Relaxed structures from a DFT study of Ru substituting for Al at the coincidence interface of RuAl(110) with N-terminated TiN(111)

They can include metastable forms and reference structures, such as a clean host or a free molecule. Learned potentials proposed many of the starting structures, and made any amorphous part.

A periodic cell (Al77N84Ru79Ti63, net moment 1.9 μB), relaxed in r2SCAN with the first 68 atoms held:
303
Lattice="-2.9827 8.4365 0 -17.8964 -4.2182 0 0.0428 -0.6317 20.9972" pbc="T T T"
Ti -6.276 -0.769 17.341
Ti -1.321 0.802 17.264
Ti -15.205 1.019 17.34
Ti -4.257 1.421 17.283
Ti -18.213 1.636 17.342
Ti -11.225 5.445 17.327
Ti -3.301 6.458 17.33
Ti -16.229 -4.036 17.393
Ti -11.24 -2.417 17.398
Ti -17.233 -1.185 17.447
Ti -9.238 -0.168 17.371
Ti -12.188 0.432 17.402
Ti -7.21 2.055 17.411
Ti -16.2 3.789 17.416
Ti -5.223 4.242 17.444
Ti -8.235 4.855 17.353
Ti -6.272 7.06 17.384
Ti -14.247 -1.791 17.511
Ti -10.185 2.658 17.452
Ti -13.209 3.204 17.458
Ti -2.273 3.633 17.485
N -17.883 -4.485 18.329
N -19.894 1.172 18.316
N -3.921 3.05 18.325
N -17.866 3.3 18.32
N -6.909 3.782 18.322
N -18.877 -1.853 18.401
N -2.942 0.342 18.428
N -14.887 2.618 18.404
N -9.933 4.431 18.433
N -4.916 5.973 18.383
N -15.898 -2.361 18.492
N -10.828 -0.698 18.526
N -16.986 0.495 18.493
N -5.899 0.877 18.505
N -8.864 1.602 18.53
N -11.845 2.06 18.506
N -12.892 4.904 18.521
N -12.853 -2.908 18.565
N -7.933 -1.406 18.616
N -13.88 -0.031 18.613
N -7.905 6.545 18.618
Ru -12.301 -0.96 19.931
Ru -15.267 -0.964 19.99
Ru -9.402 -0.799 20.03
Ru -6.415 -0.804 19.986
Al -1.974 1.276 20.005
Ru -18.279 -0.886 20.083
Ru -3.489 -0.833 20.1
Al -13.861 1.266 20.127
Ru -9.4 3.31 20.069
Ru -12.399 3.364 20.076
Al -10.833 5.459 20.068
Al -16.813 -3.007 20.161
Al -10.811 -3.02 20.215
Al -19.839 1.221 20.199
Al -16.813 1.253 20.227
Al -10.934 1.277 20.153
Al -7.927 1.266 20.227
Al -4.974 1.277 20.187
Ru -18.278 3.332 20.22
Ru -3.528 3.348 20.229
Ru -15.349 3.351 20.187
Ru -6.46 3.392 20.171
Al -7.901 5.463 20.235
Al -4.966 5.511 20.235
Ru -3.383 7.598 20.181
Al -13.825 -3.034 20.267
Ru -18.416 -2.356 1.164
Ru -15.414 -2.359 1.215
Ru -12.383 -2.335 1.225
Al -16.879 -0.253 1.237
Al -13.91 -0.258 1.235
Ru -15.366 1.836 1.177
Ru -12.413 1.835 1.155
Ru -9.448 1.835 1.206
Ru -18.375 1.866 1.203
Ru -6.46 1.866 1.22
Ru -3.46 1.894 1.182
Al -13.865 3.973 1.244
Al -10.92 3.966 1.205
Ru -12.384 6.113 1.182
Ru -9.462 6.096 1.155
Ru -6.481 6.095 1.248
Ru -3.481 6.084 1.211
Al -10.929 -0.244 1.255
Al -7.908 -0.238 1.27
Al -4.968 -0.23 1.273
Al -2.031 -0.239 1.26
Al -19.904 3.971 1.307
Al -16.865 3.974 1.316
Al -7.979 3.973 1.276
Al -4.991 3.987 1.347
Al -1.942 3.985 1.26
Al -16.925 -2.353 3.319
Al -13.902 -2.356 3.336
Al -10.897 -2.357 3.332
Ru -18.393 -0.242 3.336
Ru -15.41 -0.246 3.316
Ru -12.414 -0.247 3.323
Ru -9.417 -0.246 3.342
Al -19.879 1.875 3.34
Al -16.889 1.87 3.323
Al -13.904 1.86 3.315
Al -10.933 1.858 3.323
Al -7.939 1.867 3.344
Al -4.951 1.873 3.341
Al -1.995 1.87 3.329
Ru -15.379 3.971 3.347
Ru -12.405 3.966 3.316
Ru -9.451 3.971 3.332
Al -10.919 6.08 3.327
Al -7.974 6.083 3.333
Al -4.966 6.084 3.346
Ru -6.45 -0.24 3.354
Ru -3.482 -0.237 3.359
Ru -18.387 3.982 3.365
Ru -6.471 3.973 3.378
Ru -3.462 3.975 3.37
Ru -3.496 8.2 3.357
Ru -12.393 -2.357 5.439
Ru -9.427 -2.363 5.445
Ru -18.412 -2.349 5.447
Ru -15.413 -2.349 5.421
Al -13.917 -0.251 5.399
Al -16.928 -0.243 5.425
Al -10.898 -0.242 5.406
Ru -15.41 1.864 5.443
Ru -12.429 1.861 5.425
Ru -9.423 1.875 5.428
Ru -6.464 6.09 5.443
Al -7.928 -0.24 5.472
Al -4.976 -0.24 5.477
Al -2.008 -0.237 5.469
Ru -18.388 1.877 5.457
Ru -6.442 1.872 5.472
Ru -3.488 1.876 5.482
Al -19.888 3.982 5.459
Al -16.87 3.979 5.467
Al -13.902 3.97 5.465
Al -10.944 3.968 5.462
Al -7.955 3.98 5.464
Al -4.956 3.984 5.476
Al -1.989 3.984 5.476
Ru -9.446 6.084 5.451
Ru -3.477 6.09 5.458
Al -13.9 -2.356 7.462
Al -10.891 -2.36 7.541
Al -16.911 -2.341 7.476
Ru -15.398 -0.221 7.534
Ru -12.436 -0.246 7.512
Al -16.918 1.887 7.544
Al -13.944 1.873 7.52
Al -10.917 1.86 7.454
Al -7.918 1.868 7.528
Al -10.934 6.076 7.536
Al -7.98 6.08 7.524
Al -4.958 6.09 7.538
Ru -9.438 -0.251 7.556
Ru -6.438 -0.255 7.648
Ru -3.509 -0.271 7.617
Ru -0.52 -0.253 7.577
Ru -18.41 -0.209 7.606
Al -19.874 1.886 7.558
Al -4.972 1.876 7.597
Al -2.025 1.871 7.553
Ru -18.377 3.99 7.583
Ru -12.437 3.952 7.622
Ru -9.436 3.977 7.587
Ru -6.443 4.008 7.596
Ru -3.475 4.011 7.644
Ru -15.379 3.977 7.66
Al -19.906 4.035 9.539
Ru -12.489 -2.36 9.605
Ru -18.385 -2.348 9.602
Ru -15.449 -2.275 9.566
Al -16.925 -0.252 9.558
Al -10.928 -0.305 9.563
Al -7.96 -0.254 9.563
Ru -13.892 -0.227 9.589
Al -2.052 -0.203 9.578
Ru -12.325 1.828 9.566
Ru -9.404 1.818 9.624
Al -10.887 3.943 9.617
Al -7.924 3.942 9.575
Al -4.911 3.935 9.646
Ru -9.404 -2.388 9.706
Al -5.02 -0.249 9.727
Ru -15.476 1.844 9.694
Ru -3.443 1.847 9.721
Ru -6.452 1.9 9.728
Al -16.958 4.027 9.653
Al -1.98 3.95 9.662
Ru -18.458 1.956 9.802
Al -13.861 3.911 9.809
Ru -9.437 6.014 9.81
Ru -6.444 6.01 9.766
Ru -3.542 6.18 9.868
N -7.934 -1.335 11.182
N 0.005 -0.33 11.24
N -1.956 5.236 11.18
N -7.913 6.614 11.183
N -2.945 0.303 11.274
N -16.774 0.5 11.309
N -3.997 3.148 11.29
N -17.83 3.344 11.314
N -6.979 3.605 11.267
N -9.945 4.331 11.291
N -5.015 5.9 11.27
N -18.85 -1.638 11.395
N -10.894 -0.764 11.424
N -5.907 0.777 11.36
N -14.845 2.822 11.387
N -12.896 4.86 11.373
N -12.86 -2.983 11.465
N -15.874 -2.349 11.486
N -13.831 -0.153 11.544
N -8.927 1.428 11.471
N -11.92 2.162 11.484
Ti -10.61 0.969 12.347
Ti -2.631 2.002 12.339
Ti -5.656 2.549 12.344
Ti -19.484 2.773 12.289
Ti -14.516 -3.425 12.425
Ti -17.535 -2.804 12.381
Ti -9.566 -1.855 12.428
Ti -15.518 -0.657 12.399
Ti -7.604 0.351 12.44
Ti -13.551 1.581 12.379
Ti -16.492 2.166 12.361
Ti -8.63 3.154 12.388
Ti -3.653 4.773 12.394
Ti -6.602 5.375 12.426
Ti -4.601 7.621 12.396
Ti -12.521 -1.271 12.454
Ti -4.615 -0.237 12.467
Ti -18.532 -0.038 12.463
Ti -11.577 3.784 12.521
Ti -14.513 4.391 12.532
Ti -9.564 5.98 12.455
N -1.312 0.842 13.641
N -18.19 1.66 13.633
N -2.294 3.658 13.648
N -5.277 4.23 13.637
N -3.285 6.454 13.607
N -6.274 7.037 13.64
N -16.22 -4.021 13.677
N -14.206 -1.805 13.743
N -17.194 -1.18 13.688
N -6.275 -0.793 13.686
N -9.243 -0.188 13.72
N -15.204 1.039 13.705
N -4.285 1.443 13.656
N -7.258 2.023 13.68
N -10.232 2.626 13.718
N -16.199 3.835 13.735
N -8.249 4.836 13.651
N -11.221 5.465 13.698
N -11.215 -2.381 13.751
N -12.212 0.423 13.75
N -13.207 3.229 13.755
Ti -17.862 -4.545 14.819
Ti -2.969 0.261 14.842
Ti -15.88 -2.306 14.93
Ti -18.885 -1.715 14.875
Ti -7.901 -1.324 14.912
Ti -10.863 -0.717 14.929
Ti -13.877 -0.138 14.944
Ti -16.862 0.491 14.894
Ti -5.945 0.879 14.888
Ti -19.863 1.114 14.861
Ti -8.91 1.497 14.929
Ti -11.896 2.095 14.945
Ti -14.864 2.706 14.937
Ti -3.939 3.112 14.856
Ti -17.856 3.287 14.87
Ti -6.926 3.71 14.87
Ti -9.892 4.33 14.91
Ti -4.979 5.93 14.867
Ti -7.935 6.531 14.887
Ti -12.885 -2.909 14.982
Ti -12.871 4.94 14.959
N -1.642 -0.853 16.047
N -14.533 -3.435 16.127
N -17.535 -2.85 16.061
N -4.615 -0.258 16.104
N -18.537 -0.061 16.099
N -7.589 0.372 16.147
N -2.631 1.978 16.054
N -16.541 2.16 16.108
N -5.605 2.58 16.081
N -19.528 2.792 16.053
N -8.579 3.185 16.117
N -11.554 3.764 16.143
N -3.62 4.778 16.058
N -6.592 5.396 16.081
N -9.563 6.001 16.113
N -9.566 -1.829 16.155
N -12.554 -1.25 16.19
N -15.545 -0.678 16.168
N -10.562 0.976 16.162
N -13.546 1.544 16.151
N -14.527 4.361 16.162

A periodic cell (Al77N84Ru79Ti63, net moment 2.5 μB), relaxed in r2SCAN with the first 68 atoms held:
303
Lattice="-2.9827 8.4365 0 -17.8964 -4.2182 0 0.0428 -0.6317 20.9972" pbc="T T T"
Ti -6.276 -0.769 17.341
Ti -1.321 0.802 17.264
Ti -15.205 1.019 17.34
Ti -4.257 1.421 17.283
Ti -18.213 1.636 17.342
Ti -11.225 5.445 17.327
Ti -3.301 6.458 17.33
Ti -16.229 -4.036 17.393
Ti -11.24 -2.417 17.398
Ti -17.233 -1.185 17.447
Ti -9.238 -0.168 17.371
Ti -12.188 0.432 17.402
Ti -7.21 2.055 17.411
Ti -16.2 3.789 17.416
Ti -5.223 4.242 17.444
Ti -8.235 4.855 17.353
Ti -6.272 7.06 17.384
Ti -14.247 -1.791 17.511
Ti -10.185 2.658 17.452
Ti -13.209 3.204 17.458
Ti -2.273 3.633 17.485
N -17.883 -4.485 18.329
N -19.894 1.172 18.316
N -3.921 3.05 18.325
N -17.866 3.3 18.32
N -6.909 3.782 18.322
N -18.877 -1.853 18.401
N -2.942 0.342 18.428
N -14.887 2.618 18.404
N -9.933 4.431 18.433
N -4.916 5.973 18.383
N -15.898 -2.361 18.492
N -10.828 -0.698 18.526
N -16.986 0.495 18.493
N -5.899 0.877 18.505
N -8.864 1.602 18.53
N -11.845 2.06 18.506
N -12.892 4.904 18.521
N -12.853 -2.908 18.565
N -7.933 -1.406 18.616
N -13.88 -0.031 18.613
N -7.905 6.545 18.618
Ru -12.301 -0.96 19.931
Ru -15.267 -0.964 19.99
Ru -9.402 -0.799 20.03
Ru -6.415 -0.804 19.986
Al -1.974 1.276 20.005
Ru -18.279 -0.886 20.083
Ru -3.489 -0.833 20.1
Al -13.861 1.266 20.127
Ru -9.4 3.31 20.069
Ru -12.399 3.364 20.076
Al -10.833 5.459 20.068
Al -16.813 -3.007 20.161
Al -10.811 -3.02 20.215
Al -19.839 1.221 20.199
Al -16.813 1.253 20.227
Al -10.934 1.277 20.153
Al -7.927 1.266 20.227
Al -4.974 1.277 20.187
Ru -18.278 3.332 20.22
Ru -3.528 3.348 20.229
Ru -15.349 3.351 20.187
Ru -6.46 3.392 20.171
Al -7.901 5.463 20.235
Al -4.966 5.511 20.235
Ru -3.383 7.598 20.181
Al -13.825 -3.034 20.267
Ru -18.414 -2.361 1.165
Ru -15.413 -2.359 1.218
Ru -12.383 -2.338 1.23
Al -16.878 -0.257 1.244
Al -13.91 -0.263 1.25
Ru -15.365 1.83 1.177
Ru -12.414 1.829 1.154
Ru -9.446 1.83 1.202
Ru -18.376 1.862 1.201
Ru -6.46 1.861 1.219
Ru -3.459 1.891 1.18
Al -13.866 3.969 1.249
Al -10.92 3.962 1.206
Ru -12.386 6.106 1.185
Ru -9.462 6.093 1.154
Ru -6.48 6.091 1.246
Ru -3.481 6.079 1.21
Al -10.931 -0.249 1.265
Al -7.913 -0.244 1.276
Al -4.968 -0.233 1.27
Al -2.029 -0.243 1.258
Al -19.903 3.968 1.306
Al -16.865 3.972 1.319
Al -7.978 3.969 1.275
Al -4.991 3.983 1.346
Al -1.937 3.981 1.263
Al -16.919 -2.361 3.323
Al -13.9 -2.364 3.341
Al -10.903 -2.365 3.338
Ru -18.387 -0.254 3.347
Ru -15.409 -0.248 3.342
Al -19.874 1.866 3.338
Al -16.9 1.859 3.307
Al -13.905 1.852 3.314
Al -10.919 1.851 3.305
Al -7.94 1.856 3.341
Al -4.948 1.866 3.338
Al -1.994 1.862 3.326
Ru -12.403 3.95 3.322
Ru -9.447 3.965 3.328
Al -10.92 6.072 3.325
Al -7.97 6.075 3.329
Al -4.966 6.076 3.343
Ru -9.424 -0.259 3.356
Ru -12.414 -0.247 3.35
Ru -6.448 -0.248 3.352
Ru -3.48 -0.244 3.355
Ru -18.387 3.974 3.366
Ru -15.383 3.956 3.356
Ru -6.469 3.964 3.377
Ru -3.46 3.967 3.369
Ru -3.494 8.192 3.355
Ru -18.413 -2.362 5.444
Ru -15.414 -2.363 5.432
Ru -9.419 -2.377 5.446
Al -10.916 -0.264 5.447
Ru -12.437 1.849 5.435
Ru -15.412 1.855 5.446
Ru -9.43 1.856 5.422
Ru -9.437 6.073 5.444
Ru -6.463 6.075 5.441
Ru -12.399 -2.373 5.455
Al -16.914 -0.259 5.465
Al -13.916 -0.267 5.452
Al -7.921 -0.251 5.469
Al -4.969 -0.252 5.472
Al -2.008 -0.252 5.463
Ru -18.377 1.86 5.454
Ru -6.438 1.86 5.466
Ru -3.483 1.864 5.479
Al -19.887 3.965 5.457
Al -16.878 3.972 5.465
Al -13.896 3.964 5.462
Al -10.932 3.956 5.454
Al -7.956 3.962 5.461
Al -4.953 3.97 5.473
Al -1.986 3.972 5.48
Ru -3.475 6.075 5.452
Al -16.939 -2.38 7.482
Al -10.863 -2.38 7.54
Al -13.914 -2.349 7.486
Al -10.907 1.839 7.453
Al -19.875 1.865 7.548
Al -7.91 1.857 7.517
Al -10.901 6.082 7.525
Al -7.976 6.066 7.522
Al -4.958 6.068 7.535
Ru -15.422 -0.253 7.583
Ru -12.404 -0.273 7.573
Ru -9.416 -0.267 7.555
Ru -6.424 -0.263 7.644
Ru -3.504 -0.286 7.614
Ru -0.524 -0.282 7.57
Ru -18.419 -0.233 7.619
Al -16.924 1.861 7.555
Ru -13.933 1.865 7.573
Al -4.967 1.864 7.591
Al -2.023 1.851 7.555
Ru -12.419 3.95 7.612
Ru -18.37 3.969 7.575
Ru -15.377 3.966 7.634
Ru -9.439 3.965 7.585
Ru -6.442 3.995 7.591
Ru -3.472 3.991 7.642
Al -19.914 4.009 9.525
Ru -18.395 -2.388 9.614
Ru -12.472 -2.422 9.586
Ru -15.471 -2.345 9.572
Al -16.943 -0.295 9.574
Al -10.878 -0.348 9.568
Al -7.945 -0.273 9.559
Al -13.9 -0.249 9.599
Al -2.056 -0.228 9.582
Ru -12.278 1.817 9.591
Ru -9.383 1.794 9.618
Al -10.869 3.908 9.629
Al -7.923 3.922 9.568
Al -4.91 3.916 9.641
Al -16.948 3.989 9.642
Ru -9.37 -2.43 9.685
Al -5.012 -0.265 9.728
Ru -15.518 1.842 9.729
Ru -3.445 1.829 9.722
Ru -6.443 1.884 9.724
Al -1.983 3.921 9.675
Ru -18.484 1.936 9.804
Al -13.864 3.89 9.816
Ru -9.431 5.999 9.813
Ru -6.444 5.988 9.767
Ru -3.546 6.15 9.863
N -7.94 -1.342 11.18
N -0.006 -0.312 11.229
N -1.966 5.241 11.18
N -7.911 6.616 11.178
N -2.949 0.3 11.277
N -16.734 0.521 11.282
N -3.998 3.145 11.29
N -17.84 3.343 11.307
N -6.977 3.608 11.265
N -9.944 4.334 11.303
N -5.015 5.91 11.269
N -18.849 -1.617 11.388
N -10.925 -0.764 11.429
N -5.913 0.776 11.364
N -14.853 2.835 11.391
N -12.898 4.866 11.375
N -12.867 -2.962 11.462
N -15.872 -2.31 11.477
N -13.838 -0.169 11.484
N -8.932 1.432 11.475
N -11.931 2.183 11.484
Ti -10.624 0.974 12.333
Ti -13.57 1.571 12.348
Ti -2.632 2.004 12.336
Ti -5.657 2.55 12.345
Ti -19.49 2.787 12.29
Ti -14.527 -3.41 12.4
Ti -17.538 -2.796 12.383
Ti -9.571 -1.85 12.415
Ti -15.523 -0.644 12.447
Ti -7.609 0.355 12.442
Ti -16.501 2.176 12.381
Ti -8.631 3.155 12.386
Ti -3.65 4.777 12.394
Ti -6.601 5.376 12.429
Ti -4.602 7.627 12.399
Ti -12.539 -1.255 12.466
Ti -4.618 -0.235 12.467
Ti -18.543 -0.024 12.457
Ti -11.583 3.795 12.536
Ti -14.521 4.407 12.528
Ti -9.565 5.979 12.459
N -1.314 0.849 13.639
N -18.192 1.667 13.632
N -2.295 3.663 13.645
N -5.277 4.233 13.636
N -3.288 6.458 13.607
N -6.275 7.038 13.642
N -16.221 -4.01 13.667
N -14.209 -1.802 13.743
N -17.196 -1.169 13.687
N -6.277 -0.79 13.686
N -9.249 -0.185 13.717
N -12.221 0.432 13.741
N -15.2 1.047 13.701
N -4.284 1.445 13.655
N -7.26 2.025 13.681
N -10.235 2.63 13.719
N -16.201 3.842 13.736
N -8.25 4.839 13.652
N -11.224 5.472 13.7
N -11.218 -2.377 13.751
N -13.211 3.232 13.754
Ti -17.866 -4.54 14.817
Ti -2.968 0.265 14.841
Ti -15.881 -2.303 14.932
Ti -18.878 -1.707 14.866
Ti -7.902 -1.323 14.911
Ti -10.862 -0.717 14.928
Ti -13.878 -0.128 14.938
Ti -16.867 0.496 14.898
Ti -5.946 0.881 14.888
Ti -19.862 1.124 14.857
Ti -8.913 1.5 14.926
Ti -11.898 2.097 14.945
Ti -14.859 2.705 14.935
Ti -3.94 3.115 14.855
Ti -17.86 3.297 14.865
Ti -6.928 3.711 14.87
Ti -9.892 4.333 14.912
Ti -4.98 5.931 14.867
Ti -7.937 6.534 14.889
Ti -12.891 -2.905 14.978
Ti -12.875 4.946 14.959
N -1.642 -0.85 16.046
N -14.534 -3.431 16.128
N -17.537 -2.848 16.06
N -4.615 -0.256 16.103
N -18.538 -0.057 16.099
N -7.591 0.373 16.146
N -2.631 1.981 16.052
N -16.542 2.166 16.107
N -5.604 2.582 16.08
N -19.53 2.796 16.053
N -8.58 3.186 16.117
N -11.556 3.766 16.142
N -3.62 4.78 16.056
N -6.593 5.397 16.08
N -9.564 6.003 16.114
N -9.567 -1.827 16.155
N -12.555 -1.248 16.189
N -15.547 -0.675 16.167
N -10.563 0.978 16.161
N -13.546 1.547 16.151
N -14.53 4.364 16.16

A periodic cell (Al77N84Ru79Ti63, net moment 2.4 μB), relaxed in r2SCAN with the first 68 atoms held:
303
Lattice="-2.9827 8.4365 0 -17.8964 -4.2182 0 0.0428 -0.6317 20.9972" pbc="T T T"
Ti -6.276 -0.769 17.341
Ti -1.321 0.802 17.264
Ti -15.205 1.019 17.34
Ti -4.257 1.421 17.283
Ti -18.213 1.636 17.342
Ti -11.225 5.445 17.327
Ti -3.301 6.458 17.33
Ti -16.229 -4.036 17.393
Ti -11.24 -2.417 17.398
Ti -17.233 -1.185 17.447
Ti -9.238 -0.168 17.371
Ti -12.188 0.432 17.402
Ti -7.21 2.055 17.411
Ti -16.2 3.789 17.416
Ti -5.223 4.242 17.444
Ti -8.235 4.855 17.353
Ti -6.272 7.06 17.384
Ti -14.247 -1.791 17.511
Ti -10.185 2.658 17.452
Ti -13.209 3.204 17.458
Ti -2.273 3.633 17.485
N -17.883 -4.485 18.329
N -19.894 1.172 18.316
N -3.921 3.05 18.325
N -17.866 3.3 18.32
N -6.909 3.782 18.322
N -18.877 -1.853 18.401
N -2.942 0.342 18.428
N -14.887 2.618 18.404
N -9.933 4.431 18.433
N -4.916 5.973 18.383
N -15.898 -2.361 18.492
N -10.828 -0.698 18.526
N -16.986 0.495 18.493
N -5.899 0.877 18.505
N -8.864 1.602 18.53
N -11.845 2.06 18.506
N -12.892 4.904 18.521
N -12.853 -2.908 18.565
N -7.933 -1.406 18.616
N -13.88 -0.031 18.613
N -7.905 6.545 18.618
Ru -12.301 -0.96 19.931
Ru -15.267 -0.964 19.99
Ru -9.402 -0.799 20.03
Ru -6.415 -0.804 19.986
Al -1.974 1.276 20.005
Ru -18.279 -0.886 20.083
Ru -3.489 -0.833 20.1
Al -13.861 1.266 20.127
Ru -9.4 3.31 20.069
Ru -12.399 3.364 20.076
Al -10.833 5.459 20.068
Al -16.813 -3.007 20.161
Al -10.811 -3.02 20.215
Al -19.839 1.221 20.199
Al -16.813 1.253 20.227
Al -10.934 1.277 20.153
Al -7.927 1.266 20.227
Al -4.974 1.277 20.187
Ru -18.278 3.332 20.22
Ru -3.528 3.348 20.229
Ru -15.349 3.351 20.187
Ru -6.46 3.392 20.171
Al -7.901 5.463 20.235
Al -4.966 5.511 20.235
Ru -3.383 7.598 20.181
Al -13.825 -3.034 20.267
Ru -18.414 -2.35 1.165
Ru -15.412 -2.356 1.218
Ru -12.382 -2.336 1.228
Al -13.91 -0.259 1.247
Ru -15.366 1.836 1.177
Ru -12.411 1.836 1.153
Ru -9.448 1.837 1.207
Ru -18.373 1.868 1.202
Ru -6.461 1.868 1.218
Ru -3.459 1.897 1.179
Al -13.866 3.974 1.245
Al -10.919 3.969 1.205
Ru -12.385 6.115 1.184
Ru -9.462 6.1 1.153
Ru -6.48 6.098 1.246
Ru -3.483 6.085 1.206
Al -16.876 -0.252 1.25
Al -10.931 -0.243 1.262
Al -7.914 -0.236 1.275
Al -4.968 -0.227 1.27
Al -2.029 -0.235 1.258
Al -19.903 3.977 1.309
Al -16.864 3.977 1.323
Al -7.979 3.976 1.274
Al -4.993 3.99 1.344
Al -1.937 3.988 1.265
Al -13.904 -2.352 3.34
Al -10.903 -2.355 3.336
Al -16.914 -2.348 3.326
Ru -15.402 -0.233 3.345
Ru -12.411 -0.246 3.343
Al -19.892 1.878 3.318
Al -16.886 1.872 3.321
Al -13.886 1.864 3.296
Al -10.934 1.863 3.325
Al -7.939 1.869 3.34
Al -4.952 1.878 3.336
Al -1.992 1.878 3.324
Ru -12.402 3.974 3.316
Ru -9.45 3.976 3.33
Al -10.917 6.087 3.324
Al -7.972 6.088 3.329
Al -4.965 6.091 3.342
Ru -18.387 -0.23 3.354
Ru -9.426 -0.243 3.356
Ru -6.45 -0.235 3.351
Ru -3.482 -0.229 3.355
Ru -18.387 3.977 3.375
Ru -15.375 3.967 3.356
Ru -6.471 3.978 3.375
Ru -3.465 3.979 3.366
Ru -3.497 8.21 3.355
Ru -18.419 -2.333 5.447
Ru -15.401 -2.345 5.443
Ru -9.422 -2.349 5.44
Ru -12.436 1.874 5.423
Ru -9.421 1.877 5.423
Ru -9.441 6.089 5.447
Ru -6.463 6.096 5.437
Ru -12.392 -2.356 5.45
Al -16.906 -0.241 5.461
Al -13.902 -0.249 5.45
Al -10.922 -0.233 5.455
Al -7.918 -0.232 5.467
Al -4.973 -0.233 5.471
Al -2.009 -0.231 5.464
Ru -18.389 1.883 5.454
Ru -15.409 1.871 5.453
Ru -6.439 1.88 5.468
Ru -3.49 1.883 5.473
Al -19.895 3.999 5.452
Al -16.868 3.994 5.466
Al -13.89 3.981 5.465
Al -10.941 3.974 5.46
Al -7.952 3.985 5.459
Al -4.954 3.995 5.473
Al -1.996 3.991 5.474
Ru -3.47 6.1 5.452
Al -16.937 -2.319 7.473
Al -13.876 -2.345 7.498
Al -10.858 -2.323 7.539
Al -13.931 1.865 7.525
Al -10.901 1.869 7.452
Al -7.908 1.882 7.527
Al -2.047 1.865 7.545
Al -10.922 6.084 7.53
Al -7.975 6.087 7.521
Al -4.957 6.099 7.532
Ru -3.508 -0.267 7.612
Ru -18.423 -0.193 7.615
Ru -15.405 -0.234 7.579
Ru -12.41 -0.234 7.585
Ru -9.405 -0.235 7.555
Ru -6.428 -0.246 7.645
Ru -0.522 -0.237 7.571
Al -19.895 1.901 7.551
Ru -16.901 1.909 7.568
Al -4.971 1.884 7.592
Ru -18.382 4.002 7.574
Ru -15.367 3.991 7.638
Ru -12.436 3.967 7.615
Ru -9.429 3.988 7.581
Ru -6.438 4.016 7.592
Ru -3.474 4.015 7.644
Al -19.938 4.064 9.54
Ru -12.45 -2.389 9.604
Ru -18.414 -2.314 9.588
Ru -15.479 -2.325 9.558
Al -10.879 -0.286 9.559
Al -16.921 -0.213 9.581
Al -13.893 -0.248 9.596
Al -7.941 -0.24 9.567
Al -2.053 -0.19 9.574
Ru -9.384 1.83 9.629
Ru -12.316 1.867 9.571
Al -10.875 3.941 9.604
Al -4.914 3.946 9.649
Al -7.915 3.952 9.572
Ru -9.37 -2.376 9.707
Al -5.015 -0.242 9.726
Ru -15.392 1.89 9.703
Ru -6.44 1.91 9.728
Ru -3.451 1.852 9.72
Al -16.937 4.012 9.659
Al -2.004 3.965 9.675
Ru -18.516 1.986 9.773
Al -13.848 3.957 9.798
Ru -9.429 6.019 9.809
Ru -6.443 6.022 9.764
Ru -3.545 6.19 9.874
N -7.937 -1.336 11.177
N -0.003 -0.338 11.249
N -1.956 5.246 11.187
N -7.913 6.61 11.185
N -2.948 0.302 11.274
N -16.763 0.472 11.345
N -3.989 3.152 11.291
N -17.831 3.328 11.311
N -6.978 3.602 11.269
N -9.943 4.327 11.286
N -5.018 5.895 11.27
N -18.846 -1.636 11.395
N -10.925 -0.773 11.406
N -5.91 0.774 11.36
N -14.857 2.829 11.401
N -12.898 4.863 11.371
N -12.869 -2.98 11.46
N -15.864 -2.324 11.475
N -13.85 -0.181 11.479
N -8.93 1.419 11.472
N -11.922 2.15 11.477
Ti -13.563 1.567 12.33
Ti -2.627 2 12.339
Ti -5.653 2.546 12.344
Ti -19.485 2.77 12.302
Ti -14.523 -3.423 12.409
Ti -17.529 -2.811 12.369
Ti -9.57 -1.857 12.419
Ti -7.606 0.349 12.445
Ti -10.618 0.96 12.35
Ti -16.504 2.157 12.371
Ti -8.631 3.149 12.384
Ti -3.647 4.769 12.402
Ti -6.602 5.371 12.425
Ti -4.601 7.618 12.394
Ti -12.538 -1.26 12.459
Ti -15.518 -0.659 12.456
Ti -4.617 -0.24 12.467
Ti -18.513 -0.041 12.468
Ti -11.583 3.782 12.511
Ti -14.523 4.396 12.542
Ti -9.564 5.974 12.456
N -1.312 0.84 13.639
N -18.191 1.656 13.639
N -5.277 4.229 13.637
N -3.286 6.451 13.611
N -6.275 7.034 13.641
N -16.219 -4.019 13.673
N -11.218 -2.379 13.749
N -14.205 -1.812 13.745
N -17.196 -1.185 13.696
N -6.276 -0.796 13.684
N -9.248 -0.191 13.716
N -12.22 0.423 13.739
N -15.197 1.038 13.706
N -4.285 1.442 13.655
N -7.259 2.021 13.68
N -10.235 2.624 13.715
N -13.208 3.224 13.746
N -2.295 3.655 13.65
N -16.2 3.833 13.739
N -8.25 4.833 13.65
N -11.225 5.462 13.693
Ti -17.865 -4.546 14.817
Ti -2.971 0.26 14.841
Ti -15.883 -2.311 14.933
Ti -18.881 -1.716 14.871
Ti -7.904 -1.326 14.909
Ti -10.861 -0.725 14.927
Ti -13.872 -0.135 14.938
Ti -16.867 0.49 14.903
Ti -5.947 0.877 14.887
Ti -19.861 1.114 14.863
Ti -8.913 1.495 14.927
Ti -11.898 2.095 14.938
Ti -14.859 2.698 14.934
Ti -3.941 3.107 14.861
Ti -17.854 3.289 14.869
Ti -6.928 3.708 14.869
Ti -9.894 4.327 14.907
Ti -4.98 5.928 14.867
Ti -7.939 6.529 14.888
Ti -12.89 -2.908 14.98
Ti -12.873 4.939 14.954
N -1.643 -0.853 16.047
N -14.533 -3.436 16.129
N -17.535 -2.852 16.062
N -4.616 -0.259 16.104
N -18.537 -0.062 16.102
N -7.59 0.37 16.145
N -13.545 1.544 16.15
N -2.631 1.977 16.053
N -16.54 2.162 16.108
N -5.606 2.579 16.081
N -19.53 2.792 16.054
N -8.581 3.183 16.115
N -11.556 3.763 16.14
N -3.62 4.776 16.058
N -6.594 5.395 16.08
N -9.565 6 16.112
N -9.566 -1.83 16.154
N -12.554 -1.25 16.19
N -15.544 -0.678 16.168
N -10.563 0.975 16.16
N -14.527 4.36 16.159
